Relaxed crystal structures

V5C2 (C2/c), relaxed in PBEsol:
{"group": "C2/c", "cell": {"a": 11.229, "b": 4.894, "c": 5.33, "beta": 97.45}, "sites": [["V", "4e", 0, 0.0838, 0.25], ["V", "8f", 0.0912, 0.4136, 0.9201], ["V", "8f", 0.2167, 0.1047, 0.2985], ["C", "8f", 0.1058, 0.2091, 0.585]]}

LiV40C16 (P1), no spin, relaxed in r2SCAN:
{"group": "P1", "cell": {"a": 11.365, "b": 7.307, "c": 7.359, "alpha": 85.28, "beta": 95.6, "gamma": 95.73}, "sites": [["V", "1a", 0, 0.167, 0.083], ["V", "1a", 0.0014, 0.6843, 0.5918], ["V", "1a", 0.5044, 0.4321, 0.8372], ["V", "1a", 0.5053, 0.9325, 0.3352], ["V", "1a", 0.0051, 0.8476, 0.9226], ["V", "1a", -0.0034, 0.3497, 0.4389], ["V", "1a", 0.5061, 0.1008, 0.671], ["V", "1a", 0.5093, 0.5963, 0.1694], ["V", "1a", 0.0858, 0.6785, 0.2618], ["V", "1a", 0.0932, 0.1803, 0.761], ["V", "1a", 0.5991, 0.9331, 0.0062], ["V", "1a", 0.5951, 0.4318, 0.5054], ["V", "1a", 0.9035, 0.5091, 0.087], ["V", "1a", 0.9111, 1.0123, 0.5856], ["V", "1a", 0.4176, 0.7651, 0.8305], ["V", "1a", 0.4073, 0.2579, 0.3356], ["V", "1a", 0.9088, 0.346, 0.7566], ["V", "1a", 0.908, 0.8494, 0.255], ["V", "1a", 0.4159, 0.6032, 0.4983], ["V", "1a", 0.4159, 0.0914, 0.9986], ["V", "1a", 0.0885, 0.5188, 0.924], ["V", "1a", 0.0962, 0.027, 0.4176], ["V", "1a", 0.5995, 0.7697, 0.6721], ["V", "1a", 0.5954, 0.2672, 0.1732], ["V", "1a", 0.2274, 0.186, 0.0758], ["V", "1a", 0.2164, 0.7163, 0.6069], ["V", "1a", 0.7184, 0.4663, 0.8516], ["V", "1a", 0.7208, 0.9686, 0.3541], ["V", "1a", 0.7875, 0.165, 0.0533], ["V", "1a", 0.7876, 0.6658, 0.5526], ["V", "1a", 0.2877, 0.4253, 0.8116], ["V", "1a", 0.2903, 0.8945, 0.2995], ["V", "1a", 0.7897, 0.8145, 0.9047], ["V", "1a", 0.7857, 0.3136, 0.4076], ["V", "1a", 0.2893, 0.0623, 0.664], ["V", "1a", 0.3028, 0.5634, 0.139], ["V", "1a", 0.2206, 0.8461, 0.9489], ["V", "1a", 0.2233, 0.3654, 0.4924], ["V", "1a", 0.7209, 0.1151, 0.7058], ["V", "1a", 0.7212, 0.6166, 0.2085], ["Li", "1a", 0.1312, 0.3853, 0.2169], ["C", "1a", 0.1061, 0.9174, 0.6886], ["C", "1a", 0.6119, 0.6635, 0.9405], ["C", "1a", 0.6098, 0.1624, 0.4425], ["C", "1a", 0.8976, 0.0747, 0.8532], ["C", "1a", 0.9001, 0.5795, 0.3571], ["C", "1a", 0.4025, 0.33, 0.6069], ["C", "1a", 0.4056, 0.8254, 0.0997], ["C", "1a", 0.8969, 0.6168, 0.819], ["C", "1a", 0.8986, 0.122, 0.3176], ["C", "1a", 0.4035, 0.8733, 0.5647], ["C", "1a", 0.4072, 0.3583, 0.0677], ["C", "1a", 0.1116, 0.9411, 0.1556], ["C", "1a", 0.1033, 0.4534, 0.6656], ["C", "1a", 0.6112, 0.2038, 0.9034], ["C", "1a", 0.6092, 0.7033, 0.4038], ["C", "1a", 0.2472, 0.6187, 0.3693]]}

V40C16Cl (P1), no spin, relaxed in r2SCAN:
{"group": "P1", "cell": {"a": 11.395, "b": 7.335, "c": 7.333, "alpha": 84.7, "beta": 95.59, "gamma": 95.26}, "sites": [["V", "1a", 0, 0.167, 0.083], ["V", "1a", 0.0046, 0.6849, 0.5916], ["V", "1a", 0.5074, 0.4383, 0.8397], ["V", "1a", 0.5079, 0.9396, 0.3381], ["V", "1a", 0.0054, 0.8458, 0.9242], ["V", "1a", -0.0002, 0.345, 0.4366], ["V", "1a", 0.5078, 0.1053, 0.6739], ["V", "1a", 0.5097, 0.6016, 0.172], ["V", "1a", 0.0918, 0.6845, 0.266], ["V", "1a", 0.0957, 0.1813, 0.7628], ["V", "1a", 0.6006, 0.9372, 0.0079], ["V", "1a", 0.6009, 0.4369, 0.5079], ["V", "1a", 0.9006, 0.5138, 0.086], ["V", "1a", 0.9123, 1.0133, 0.5872], ["V", "1a", 0.4195, 0.77, 0.8361], ["V", "1a", 0.4185, 0.2679, 0.3402], ["V", "1a", 0.9111, 0.3473, 0.7545], ["V", "1a", 0.9103, 0.8484, 0.2559], ["V", "1a", 0.4207, 0.6099, 0.5022], ["V", "1a", 0.4174, 0.1001, 1.0031], ["V", "1a", 0.09, 0.5215, 0.9173], ["V", "1a", 0.0963, 0.0173, 0.4247], ["V", "1a", 0.6026, 0.7742, 0.6738], ["V", "1a", 0.6003, 0.2707, 0.1738], ["V", "1a", 0.2339, 0.2056, 0.1036], ["V", "1a", 0.2194, 0.7193, 0.6185], ["V", "1a", 0.7215, 0.4711, 0.8618], ["V", "1a", 0.7222, 0.9707, 0.363], ["V", "1a", 0.7886, 0.1579, 0.0526], ["V", "1a", 0.789, 0.6605, 0.552], ["V", "1a", 0.2906, 0.4194, 0.8075], ["V", "1a", 0.2915, 0.9071, 0.3036], ["V", "1a", 0.7895, 0.8161, 0.8967], ["V", "1a", 0.7878, 0.3151, 0.3985], ["V", "1a", 0.2893, 0.0666, 0.6573], ["V", "1a", 0.3025, 0.5724, 0.1468], ["V", "1a", 0.2247, 0.8631, 0.9584], ["V", "1a", 0.2273, 0.3763, 0.4775], ["V", "1a", 0.7222, 0.1249, 0.7069], ["V", "1a", 0.7232, 0.6277, 0.2093], ["Cl", "1a", 0.1108, 0.3929, 0.1996], ["C", "1a", 0.1088, 0.9171, 0.6979], ["C", "1a", 0.6127, 0.6692, 0.9443], ["C", "1a", 0.6125, 0.1678, 0.4462], ["C", "1a", 0.8981, 0.0735, 0.8536], ["C", "1a", 0.9002, 0.5769, 0.3581], ["C", "1a", 0.4039, 0.3331, 0.6104], ["C", "1a", 0.4067, 0.8316, 0.1045], ["C", "1a", 0.8981, 0.6172, 0.8154], ["C", "1a", 0.8965, 0.1164, 0.3157], ["C", "1a", 0.4079, 0.8797, 0.5694], ["C", "1a", 0.4078, 0.3679, 0.0676], ["C", "1a", 0.112, 0.9511, 0.154], ["C", "1a", 0.1081, 0.454, 0.66], ["C", "1a", 0.6135, 0.21, 0.904], ["C", "1a", 0.6114, 0.7093, 0.4056], ["C", "1a", 0.2571, 0.6416, 0.3821]]}

V40SiC16 (P1), no spin, relaxed in r2SCAN:
{"group": "P1", "cell": {"a": 11.395, "b": 7.324, "c": 7.37, "alpha": 84.73, "beta": 95.55, "gamma": 95.28}, "sites": [["V", "1a", 0, 0.167, 0.083], ["V", "1a", 0.007, 0.6983, 0.5962], ["V", "1a", 0.5109, 0.4466, 0.8434], ["V", "1a", 0.5105, 0.9468, 0.3416], ["V", "1a", 0.011, 0.8572, 0.9276], ["V", "1a", -0.0013, 0.3596, 0.4484], ["V", "1a", 0.5107, 0.1142, 0.6774], ["V", "1a", 0.5137, 0.6093, 0.1766], ["V", "1a", 0.0942, 0.6946, 0.2742], ["V", "1a", 0.0994, 0.1952, 0.7656], ["V", "1a", 0.6045, 0.945, 0.0122], ["V", "1a", 0.602, 0.4443, 0.5124], ["V", "1a", 0.9123, 0.5195, 0.0949], ["V", "1a", 0.9158, 1.0234, 0.5897], ["V", "1a", 0.4236, 0.7785, 0.8392], ["V", "1a", 0.4168, 0.2738, 0.3428], ["V", "1a", 0.9123, 0.357, 0.7601], ["V", "1a", 0.9115, 0.8576, 0.2626], ["V", "1a", 0.4243, 0.6203, 0.5057], ["V", "1a", 0.4226, 0.1065, 1.0045], ["V", "1a", 0.0932, 0.5363, 0.9206], ["V", "1a", 0.0998, 0.0422, 0.421], ["V", "1a", 0.6065, 0.7823, 0.6791], ["V", "1a", 0.6003, 0.279, 0.1782], ["V", "1a", 0.2347, 0.2053, 0.0839], ["V", "1a", 0.2229, 0.7351, 0.6185], ["V", "1a", 0.7251, 0.4791, 0.8646], ["V", "1a", 0.7245, 0.9787, 0.3641], ["V", "1a", 0.79, 0.1711, 0.0571], ["V", "1a", 0.7924, 0.672, 0.5591], ["V", "1a", 0.2947, 0.437, 0.8142], ["V", "1a", 0.2962, 0.9154, 0.3056], ["V", "1a", 0.7955, 0.8244, 0.9079], ["V", "1a", 0.7876, 0.3243, 0.4026], ["V", "1a", 0.2941, 0.079, 0.6676], ["V", "1a", 0.3045, 0.5772, 0.1515], ["V", "1a", 0.2278, 0.8638, 0.9582], ["V", "1a", 0.231, 0.3911, 0.4921], ["V", "1a", 0.7242, 0.1297, 0.71], ["V", "1a", 0.7263, 0.6311, 0.2151], ["Si", "1a", 0.1192, 0.3942, 0.2114], ["C", "1a", 0.1105, 0.9324, 0.6942], ["C", "1a", 0.6174, 0.6763, 0.9484], ["C", "1a", 0.6141, 0.1754, 0.4488], ["C", "1a", 0.8992, 0.0833, 0.8542], ["C", "1a", 0.9029, 0.587, 0.3645], ["C", "1a", 0.4089, 0.3451, 0.6134], ["C", "1a", 0.4105, 0.8391, 0.1074], ["C", "1a", 0.903, 0.6267, 0.8235], ["C", "1a", 0.899, 0.1299, 0.3204], ["C", "1a", 0.4102, 0.8892, 0.5736], ["C", "1a", 0.4112, 0.3745, 0.073], ["C", "1a", 0.118, 0.9561, 0.1574], ["C", "1a", 0.1117, 0.4694, 0.6658], ["C", "1a", 0.6157, 0.2171, 0.9083], ["C", "1a", 0.6141, 0.7161, 0.4107], ["C", "1a", 0.2594, 0.6498, 0.3854]]}

V40C17 (P-1), no spin, relaxed in r2SCAN:
{"group": "P-1", "cell": {"a": 7.301, "b": 7.305, "c": 11.327, "alpha": 84.86, "beta": 84.51, "gamma": 85.23}, "sites": [["V", "2i", 0.0291, 0.6726, 0.4668], ["V", "2i", 0.0444, 0.7044, 0.251], ["V", "2i", 0.045, 0.3756, 0.1579], ["V", "2i", 0.0774, 0.7348, 0.035], ["V", "2i", 0.1178, 0.9657, 0.8367], ["V", "2i", 0.1257, 0.793, 0.6575], ["V", "2i", 0.1723, 0.0288, 0.4671], ["V", "2i", 0.2082, 0.3723, 0.3409], ["V", "2i", 0.2118, 0.0428, 0.2516], ["V", "2i", 0.2378, 0.0749, 0.0375], ["V", "2i", 0.2723, 0.4243, 0.966], ["V", "2i", 0.2907, 0.4623, 0.7489], ["V", "2i", 0.292, 0.131, 0.6553], ["V", "2i", 0.3266, 0.4713, 0.533], ["V", "2i", 0.3729, 0.7061, 0.3416], ["V", "2i", 0.3798, 0.5437, 0.1573], ["V", "2i", 0.4236, 0.7745, 0.9664], ["V", "2i", 0.4538, 0.1248, 0.8387], ["V", "2i", 0.456, 0.7932, 0.7496], ["V", "2i", 0.4706, 0.8269, 0.5339], ["C", "1a", 0, 0, 0], ["C", "2i", 0.0213, 0.0643, 0.6454], ["C", "2i", 0.0623, 0.5231, 0.6434], ["C", "2i", 0.1883, 0.2347, 0.8479], ["C", "2i", 0.2239, 0.6913, 0.855], ["C", "2i", 0.2778, 0.8129, 0.1482], ["C", "2i", 0.3161, 0.2759, 0.147], ["C", "2i", 0.4387, 0.9766, 0.3562], ["C", "2i", 0.4783, 0.436, 0.3563]]}

V40C16S (P1), no spin, relaxed in r2SCAN:
{"group": "P1", "cell": {"a": 11.387, "b": 7.329, "c": 7.339, "alpha": 84.77, "beta": 95.57, "gamma": 95.17}, "sites": [["V", "1a", 0, 0.167, 0.083], ["V", "1a", 0.0048, 0.6868, 0.5916], ["V", "1a", 0.5081, 0.4384, 0.8393], ["V", "1a", 0.508, 0.9394, 0.3382], ["V", "1a", 0.0064, 0.8476, 0.9243], ["V", "1a", -0.0005, 0.347, 0.4368], ["V", "1a", 0.5079, 0.1057, 0.6739], ["V", "1a", 0.5098, 0.6013, 0.172], ["V", "1a", 0.0927, 0.6859, 0.2673], ["V", "1a", 0.0963, 0.1843, 0.7617], ["V", "1a", 0.601, 0.9368, 0.0087], ["V", "1a", 0.6004, 0.4367, 0.5083], ["V", "1a", 0.9066, 0.5128, 0.0885], ["V", "1a", 0.9129, 1.0138, 0.5875], ["V", "1a", 0.42, 0.7699, 0.8364], ["V", "1a", 0.4176, 0.2678, 0.3394], ["V", "1a", 0.9112, 0.348, 0.7545], ["V", "1a", 0.9104, 0.8486, 0.2565], ["V", "1a", 0.4213, 0.6111, 0.5018], ["V", "1a", 0.4183, 0.0999, 1.0025], ["V", "1a", 0.0909, 0.5247, 0.916], ["V", "1a", 0.0967, 0.0226, 0.4231], ["V", "1a", 0.6033, 0.7742, 0.6744], ["V", "1a", 0.5992, 0.2708, 0.174], ["V", "1a", 0.2325, 0.2066, 0.0964], ["V", "1a", 0.22, 0.7223, 0.618], ["V", "1a", 0.7225, 0.471, 0.8601], ["V", "1a", 0.7223, 0.9705, 0.3606], ["V", "1a", 0.7885, 0.1621, 0.0534], ["V", "1a", 0.7895, 0.663, 0.553], ["V", "1a", 0.2914, 0.4216, 0.8069], ["V", "1a", 0.2923, 0.9091, 0.3036], ["V", "1a", 0.7907, 0.8152, 0.9017], ["V", "1a", 0.7873, 0.315, 0.4011], ["V", "1a", 0.2903, 0.0686, 0.6598], ["V", "1a", 0.3003, 0.5708, 0.1473], ["V", "1a", 0.225, 0.8632, 0.9579], ["V", "1a", 0.2273, 0.3802, 0.4761], ["V", "1a", 0.7221, 0.1218, 0.7073], ["V", "1a", 0.7234, 0.623, 0.2101], ["S", "1a", 0.1116, 0.3949, 0.1999], ["C", "1a", 0.1087, 0.9197, 0.6958], ["C", "1a", 0.6137, 0.6683, 0.9446], ["C", "1a", 0.6125, 0.1674, 0.4457], ["C", "1a", 0.8979, 0.0746, 0.8538], ["C", "1a", 0.9001, 0.5774, 0.3595], ["C", "1a", 0.4045, 0.335, 0.6093], ["C", "1a", 0.4067, 0.8313, 0.1045], ["C", "1a", 0.8995, 0.6179, 0.8172], ["C", "1a", 0.8969, 0.1178, 0.3167], ["C", "1a", 0.4083, 0.8803, 0.5704], ["C", "1a", 0.4074, 0.3681, 0.0675], ["C", "1a", 0.1128, 0.952, 0.1538], ["C", "1a", 0.1093, 0.4567, 0.6588], ["C", "1a", 0.6135, 0.2092, 0.9042], ["C", "1a", 0.6116, 0.7087, 0.4056], ["C", "1a", 0.258, 0.6446, 0.3831]]}

V40BeC16 (P1), no spin, relaxed in r2SCAN:
{"group": "P1", "cell": {"a": 11.359, "b": 7.306, "c": 7.341, "alpha": 85.04, "beta": 95.51, "gamma": 95.38}, "sites": [["V", "1a", 0, 0.167, 0.083], ["V", "1a", 0.0029, 0.6874, 0.5936], ["V", "1a", 0.5056, 0.4355, 0.8384], ["V", "1a", 0.5061, 0.9364, 0.3368], ["V", "1a", 0.0057, 0.848, 0.9239], ["V", "1a", -0.002, 0.3502, 0.4384], ["V", "1a", 0.5063, 0.1043, 0.6729], ["V", "1a", 0.5083, 0.599, 0.1709], ["V", "1a", 0.0895, 0.6786, 0.2672], ["V", "1a", 0.0957, 0.1854, 0.7615], ["V", "1a", 0.5988, 0.9356, 0.008], ["V", "1a", 0.5964, 0.4346, 0.5073], ["V", "1a", 0.9083, 0.5087, 0.0903], ["V", "1a", 0.9127, 1.0146, 0.5867], ["V", "1a", 0.418, 0.7678, 0.8339], ["V", "1a", 0.4107, 0.2627, 0.3377], ["V", "1a", 0.9103, 0.3479, 0.7569], ["V", "1a", 0.9097, 0.8497, 0.2568], ["V", "1a", 0.4185, 0.6087, 0.5], ["V", "1a", 0.4159, 0.0962, 1.0003], ["V", "1a", 0.0921, 0.5181, 0.9272], ["V", "1a", 0.097, 0.032, 0.4181], ["V", "1a", 0.6007, 0.7729, 0.6741], ["V", "1a", 0.5956, 0.2698, 0.174], ["V", "1a", 0.2258, 0.2002, 0.0865], ["V", "1a", 0.218, 0.7223, 0.6138], ["V", "1a", 0.7202, 0.4687, 0.8544], ["V", "1a", 0.7215, 0.97, 0.3558], ["V", "1a", 0.7872, 0.1663, 0.0539], ["V", "1a", 0.7882, 0.6675, 0.5543], ["V", "1a", 0.2897, 0.4258, 0.8103], ["V", "1a", 0.2913, 0.903, 0.3011], ["V", "1a", 0.7906, 0.8153, 0.9074], ["V", "1a", 0.7854, 0.3154, 0.4063], ["V", "1a", 0.2899, 0.0681, 0.6626], ["V", "1a", 0.297, 0.564, 0.1447], ["V", "1a", 0.2213, 0.8543, 0.9533], ["V", "1a", 0.2233, 0.3769, 0.4806], ["V", "1a", 0.7212, 0.1167, 0.7065], ["V", "1a", 0.7219, 0.6177, 0.2102], ["Be", "1a", 0.1158, 0.3874, 0.2101], ["C", "1a", 0.1066, 0.9216, 0.6903], ["C", "1a", 0.6125, 0.6657, 0.943], ["C", "1a", 0.6104, 0.1649, 0.444], ["C", "1a", 0.8971, 0.0757, 0.8539], ["C", "1a", 0.9004, 0.5791, 0.3599], ["C", "1a", 0.4028, 0.3348, 0.6074], ["C", "1a", 0.4049, 0.8285, 0.1025], ["C", "1a", 0.8986, 0.6178, 0.8209], ["C", "1a", 0.8976, 0.1227, 0.3172], ["C", "1a", 0.4054, 0.8783, 0.5682], ["C", "1a", 0.4056, 0.3637, 0.0686], ["C", "1a", 0.1116, 0.9447, 0.1562], ["C", "1a", 0.1063, 0.4579, 0.6639], ["C", "1a", 0.6114, 0.2063, 0.9042], ["C", "1a", 0.6096, 0.7063, 0.4047], ["C", "1a", 0.2528, 0.6351, 0.3787]]}

V40BC16 (P1), no spin, relaxed in r2SCAN:
{"group": "P1", "cell": {"a": 11.339, "b": 7.306, "c": 7.318, "alpha": 85.17, "beta": 95.49, "gamma": 95.18}, "sites": [["V", "1a", 0, 0.167, 0.083], ["V", "1a", 0.001, 0.6791, 0.5892], ["V", "1a", 0.5035, 0.4286, 0.8336], ["V", "1a", 0.5039, 0.9303, 0.333], ["V", "1a", 0.003, 0.8415, 0.9205], ["V", "1a", -0.0009, 0.3411, 0.4268], ["V", "1a", 0.504, 0.0975, 0.6684], ["V", "1a", 0.5051, 0.5924, 0.1661], ["V", "1a", 0.0891, 0.6711, 0.2614], ["V", "1a", 0.0948, 0.1793, 0.7567], ["V", "1a", 0.5954, 0.9289, 0.0043], ["V", "1a", 0.5948, 0.428, 0.5034], ["V", "1a", 0.9088, 0.5022, 0.0865], ["V", "1a", 0.9114, 1.0074, 0.5842], ["V", "1a", 0.4149, 0.7603, 0.8308], ["V", "1a", 0.4106, 0.2583, 0.3328], ["V", "1a", 0.9099, 0.3409, 0.7512], ["V", "1a", 0.9089, 0.8419, 0.2521], ["V", "1a", 0.4164, 0.6016, 0.4952], ["V", "1a", 0.412, 0.0908, 0.9969], ["V", "1a", 0.0911, 0.5115, 0.9223], ["V", "1a", 0.0946, 0.0169, 0.4189], ["V", "1a", 0.598, 0.7661, 0.6698], ["V", "1a", 0.5937, 0.263, 0.1695], ["V", "1a", 0.2209, 0.2043, 0.0945], ["V", "1a", 0.2156, 0.7128, 0.6132], ["V", "1a", 0.7187, 0.4618, 0.8489], ["V", "1a", 0.7195, 0.9626, 0.3496], ["V", "1a", 0.7854, 0.1622, 0.0505], ["V", "1a", 0.7859, 0.6629, 0.5503], ["V", "1a", 0.2872, 0.4137, 0.8022], ["V", "1a", 0.2886, 0.8998, 0.299], ["V", "1a", 0.7876, 0.8078, 0.9059], ["V", "1a", 0.7846, 0.3081, 0.4049], ["V", "1a", 0.2871, 0.0608, 0.6537], ["V", "1a", 0.2911, 0.5584, 0.1405], ["V", "1a", 0.2192, 0.8556, 0.9518], ["V", "1a", 0.219, 0.371, 0.4619], ["V", "1a", 0.7194, 0.1073, 0.7032], ["V", "1a", 0.7198, 0.6074, 0.2058], ["B", "1a", 0.1063, 0.3929, 0.1953], ["C", "1a", 0.105, 0.9128, 0.6901], ["C", "1a", 0.6097, 0.6585, 0.9389], ["C", "1a", 0.6089, 0.1582, 0.4397], ["C", "1a", 0.8956, 0.07, 0.853], ["C", "1a", 0.8983, 0.571, 0.3563], ["C", "1a", 0.3992, 0.3276, 0.6018], ["C", "1a", 0.4017, 0.8223, 0.0992], ["C", "1a", 0.897, 0.611, 0.8168], ["C", "1a", 0.8957, 0.1132, 0.3143], ["C", "1a", 0.4045, 0.8707, 0.5655], ["C", "1a", 0.4012, 0.3588, 0.0625], ["C", "1a", 0.1086, 0.9418, 0.1525], ["C", "1a", 0.1049, 0.4496, 0.6561], ["C", "1a", 0.609, 0.1991, 0.8995], ["C", "1a", 0.6074, 0.6994, 0.3995], ["C", "1a", 0.2525, 0.634, 0.3771]]}
